Relaxed structures: P42/mnm MoO2(100) on Pmc21 AlGaN2(100) [wurtzite (11-20)]

2 cells of MoO2(100) on 1 of AlGaN2(100), with [010] along [001]; the film is strained by +3.6% and +0.4% in the plane and −3.0% along its normal. The learned potential PET-MAD placed the film on the substrate, for up to three pairs of terminations. DFT then relaxed up to 6 Å on each side of the interface, with the rest of the substrate held and the rest of the film rigid, and the same atoms of each slab alone.

The interface (12 Al, 12 Ga, 10 Mo, 24 N and 20 O atoms), relaxed in r2SCAN+rVV10:
78
Lattice="5.0877 0 0 0 5.4351 0 0 0 43.2" pbc="T T F"
N 0.616 0.947 6.598
N 3.158 4.485 6.598
Ga 2.424 0.736 6.778
Ga 4.968 4.695 6.778
Al 0.004 1.836 8.106
N 3.204 1.845 8.131
N 0.656 3.588 8.132
Al 2.545 3.597 8.105
Ga 2.541 0.906 9.731
N 0.579 0.953 9.708
N 3.122 4.481 9.707
Ga 5.083 4.528 9.732
N 3.194 1.85 11.281
Al 5.086 1.818 11.282
N 0.649 3.585 11.281
Al 2.541 3.617 11.282
N 0.58 0.944 12.85
Ga 2.542 0.915 12.85
N 3.124 4.491 12.85
Ga 5.086 4.52 12.85
Al 0 1.816 14.421
N 3.199 1.854 14.421
N 0.655 3.581 14.421
Al 2.544 3.619 14.421
N 0.58 0.944 15.992
Ga 2.542 0.915 15.992
N 3.124 4.491 15.992
Ga 5.086 4.52 15.992
Al 0 1.816 17.562
N 3.199 1.854 17.562
N 0.655 3.581 17.562
Al 2.544 3.619 17.562
N 0.588 0.943 19.13
Ga 2.547 0.917 19.142
Ga 0.005 4.52 19.149
N 3.136 4.501 19.102
Al 2.557 3.619 20.645
Al 0.003 1.816 20.695
N 3.197 1.852 20.725
N 0.666 3.588 20.741
N 3.183 4.529 22.14
N 0.577 0.945 22.254
Ga 2.538 0.924 22.339
Ga 0.043 4.522 22.375
Al 2.592 3.594 23.595
Al 5.001 1.843 23.783
N 3.162 1.89 23.951
N 0.787 3.5 24.002
O 3.17 4.721 24.807
O 0.664 0.763 24.945
Mo 1.952 1.959 25.87
Mo 1.778 4.98 25.936
O 2.872 3.361 26.944
O 2.966 0.754 27.014
O 0.445 2.096 27.164
O 0.322 4.789 27.277
Mo 4.43 0.863 28.299
Mo 4.402 3.312 28.265
O 3.407 4.794 29.318
O 3.328 2.087 29.414
O 0.827 0.743 29.6
O 0.811 3.423 29.591
Mo 1.877 2.087 30.655
Mo 1.877 4.804 30.655
O 2.937 0.728 31.761
O 2.937 3.446 31.761
O 0.4 2.084 31.986
O 0.4 4.801 31.986
Mo 4.403 0.725 32.993
Mo 4.403 3.443 32.993
O 3.371 2.085 34.191
O 3.371 4.803 34.191
O 0.746 0.729 34.468
O 0.746 3.446 34.468
Mo 1.908 2.085 35.333
Mo 1.908 4.802 35.333
O 2.044 0.727 36.67
O 2.044 3.444 36.67

The strained slab of P42/mnm MoO2(100) alone (10 Mo and 20 O atoms), relaxed in r2SCAN+rVV10:
30
Lattice="5.0877 0 0 0 5.4351 0 0 0 25.6" pbc="T T F"
O 1.622 0.699 6.823
O 1.625 3.347 6.823
Mo 1.868 4.741 8.122
Mo 1.824 2.023 8.212
O 3.071 0.653 8.941
O 3.073 3.394 8.941
O 0.449 4.74 9.285
O 0.348 2.024 9.371
Mo 4.436 0.53 10.478
Mo 4.434 3.517 10.477
O 3.383 2.023 11.439
O 3.289 4.741 11.524
O 0.784 0.645 11.758
O 0.785 3.4 11.756
Mo 1.864 2.023 12.828
Mo 1.864 4.741 12.828
O 2.925 0.665 13.933
O 2.925 3.382 13.933
O 0.388 2.021 14.159
O 0.388 4.738 14.159
Mo 4.39 0.662 15.166
Mo 4.39 3.379 15.166
O 3.359 2.022 16.363
O 3.359 4.739 16.363
O 0.734 0.665 16.641
O 0.734 3.383 16.641
Mo 1.896 2.021 17.505
Mo 1.896 4.739 17.505
O 2.032 0.663 18.843
O 2.032 3.381 18.843

The interface (12 Al, 12 Ga, 10 Mo, 24 N and 20 O atoms), relaxed in r2SCAN+rVV10:
78
Lattice="5.0877 0 0 0 5.4351 0 0 0 44.8" pbc="T T F"
N 3.234 1.844 7.167
N 0.689 3.591 7.168
Al 4.994 1.993 7.379
Al 2.449 3.441 7.383
N 0.597 0.937 8.736
Ga 2.554 0.9 8.684
Ga 0.01 4.534 8.685
N 3.14 4.497 8.737
Al 0.003 1.819 10.326
N 3.195 1.841 10.302
N 0.65 3.593 10.301
Al 2.546 3.615 10.327
N 0.588 0.94 11.879
Ga 2.547 0.913 11.876
Ga 0.003 4.521 11.876
N 3.132 4.494 11.88
Al 0 1.816 13.444
N 3.199 1.854 13.444
N 0.655 3.581 13.444
Al 2.544 3.619 13.444
N 0.58 0.944 15.015
Ga 2.542 0.915 15.015
N 3.124 4.491 15.015
Ga 5.086 4.52 15.015
Al 0 1.816 16.586
N 3.199 1.854 16.586
N 0.655 3.581 16.586
Al 2.544 3.619 16.586
N 0.58 0.944 18.157
Ga 2.542 0.915 18.157
N 3.124 4.491 18.157
Ga 5.086 4.52 18.157
N 3.195 1.85 19.732
Al 5.087 1.809 19.745
N 0.651 3.575 19.712
Al 2.539 3.617 19.715
N 0.575 0.937 21.349
Ga 2.542 0.92 21.302
N 3.12 4.505 21.257
Ga 5.07 4.513 21.258
N 0.664 3.559 22.806
Al 5.082 1.825 22.943
N 3.197 1.905 22.87
Al 2.539 3.662 22.863
Ga 4.984 4.575 24.207
N 3.164 4.605 24.294
Ga 2.538 0.919 24.354
N 0.542 0.917 24.571
O 0.986 3.984 25.676
O 2.49 1.695 26.111
Mo 0.924 0.552 26.671
Mo 1.207 2.919 27.11
O 4.952 1.736 27.82
O 5.074 4.542 27.848
O 2.419 0.331 28.185
O 2.612 3.109 28.314
Mo 3.63 4.611 29.231
Mo 3.558 1.578 29.292
O 4.638 3.089 30.25
O 4.729 0.384 30.353
O 2.146 1.703 30.6
O 2.15 4.458 30.601
Mo 1.063 0.364 31.636
Mo 1.063 3.082 31.636
O 0.003 1.723 32.741
O 0.003 4.441 32.741
O 2.54 0.361 32.967
O 2.54 3.079 32.967
Mo 3.625 1.72 33.974
Mo 3.625 4.438 33.974
O 4.657 0.362 35.172
O 4.657 3.08 35.172
O 2.194 1.724 35.449
O 2.194 4.441 35.449
Mo 1.032 0.362 36.314
Mo 1.032 3.08 36.314
O 0.896 1.722 37.651
O 0.896 4.439 37.651
